Relaxed structures: Fm-3m KBr(100) on P42/mnm MnF2(110)

2 cells of KBr(100) on 2 of MnF2(110), with [010] along [001]; the film is strained by +4.5% and +0.5% in the plane and −0.3% along its normal. The learned potential PET-MAD placed the film on the substrate, for up to three pairs of terminations. DFT then relaxed up to 6 Å on each side of the interface, with the rest of the substrate held and the rest of the film rigid, and the same atoms of each slab alone.

The interface (12 Br, 48 F, 12 K and 24 Mn atoms), relaxed in r2SCAN+rVV10:
96
Lattice="6.5793 0 0 0 6.8383 0 0 0 51.2" pbc="T T F"
F 0 0 6.67
F 3.29 0 6.67
Mn 1.645 0 8.011
Mn 4.934 0 8.011
F 1.645 2.078 8.011
F 4.934 2.078 8.011
Mn 0 3.419 8.011
Mn 3.29 3.419 8.011
F 1.645 4.76 8.011
F 4.934 4.76 8.011
F 0 0 9.352
F 3.29 0 9.352
F 0 3.419 10.089
F 3.29 3.419 10.089
Mn 0 0 11.43
Mn 3.29 0 11.43
F 1.645 1.341 11.43
F 4.934 1.341 11.43
Mn 1.645 3.419 11.43
Mn 4.934 3.419 11.43
F 1.645 5.498 11.43
F 4.934 5.498 11.43
F 0 3.419 12.771
F 3.29 3.419 12.771
F 0 0 13.509
F 3.29 0 13.509
Mn 1.645 0 14.849
Mn 4.934 0 14.849
F 1.645 2.078 14.849
F 4.934 2.078 14.849
Mn 0 3.419 14.849
Mn 3.29 3.419 14.849
F 1.645 4.76 14.849
F 4.934 4.76 14.849
F 0 0 16.19
F 3.29 0 16.19
F 0 3.419 16.928
F 3.29 3.419 16.928
Mn 0 0 18.268
Mn 3.29 0 18.268
F 1.645 1.341 18.268
F 4.934 1.341 18.268
Mn 1.645 3.419 18.268
Mn 4.934 3.419 18.268
F 1.645 5.498 18.268
F 4.934 5.498 18.268
F 0 3.419 19.609
F 3.29 3.419 19.609
F 0 0 20.347
F 3.29 0 20.347
Mn 4.934 0.007 21.706
F 1.646 2.068 21.695
F 4.935 2.077 21.677
Mn 0 3.419 21.681
Mn 3.291 3.42 21.681
F 1.645 4.762 21.678
F 4.936 4.771 21.694
Mn 1.645 6.832 21.708
F 3.292 0.002 23.078
F 6.577 0.002 23.078
F 3.295 3.417 23.753
F 6.575 3.417 23.753
F 4.934 1.258 24.931
F 1.644 5.576 24.905
Mn 4.935 3.343 25.126
Mn 1.645 3.493 25.115
Mn 0.002 6.836 25.174
Mn 3.286 6.835 25.175
F 1.644 1.311 25.356
F 4.934 5.53 25.368
F 0.004 3.425 26.374
F 3.286 3.424 26.374
Br 4.936 1.168 28.134
Br 1.647 5.727 28.084
K 1.646 2.119 28.192
K 4.936 4.759 28.189
K 4.94 1.611 31.407
Br 1.65 1.888 31.431
Br 4.94 5.03 31.431
K 1.65 5.31 31.395
K 1.652 1.764 34.675
Br 4.942 1.764 34.675
Br 1.652 5.183 34.675
K 4.942 5.183 34.675
Br 1.652 1.764 37.937
K 4.942 1.764 37.937
K 1.652 5.183 37.937
Br 4.942 5.183 37.937
K 1.664 1.772 41.209
Br 4.938 1.76 41.196
Br 1.648 5.179 41.196
K 4.954 5.191 41.209
K 4.943 1.763 44.446
K 1.654 5.182 44.446
Br 1.653 1.76 44.468
Br 4.943 5.18 44.468

The strained slab of Fm-3m KBr(100) alone (12 Br and 12 K atoms), relaxed in r2SCAN+rVV10:
24
Lattice="6.5793 0 0 0 6.8383 0 0 0 30.24" pbc="T T F"
K 1.657 1.781 6.976
Br 4.946 1.782 6.957
Br 1.657 5.201 6.957
K 4.947 5.2 6.976
Br 1.656 1.781 10.231
K 4.947 1.781 10.222
K 1.657 5.2 10.222
Br 4.946 5.2 10.231
K 1.656 1.781 13.49
Br 4.946 1.781 13.49
Br 1.656 5.2 13.49
K 4.946 5.2 13.49
Br 1.656 1.781 16.752
K 4.946 1.781 16.752
K 1.656 5.2 16.752
Br 4.946 5.2 16.752
K 1.668 1.789 20.024
Br 4.942 1.778 20.011
Br 1.652 5.197 20.011
K 4.957 5.208 20.024
Br 1.657 1.778 23.283
K 4.947 1.78 23.261
K 1.657 5.199 23.261
Br 4.947 5.197 23.283
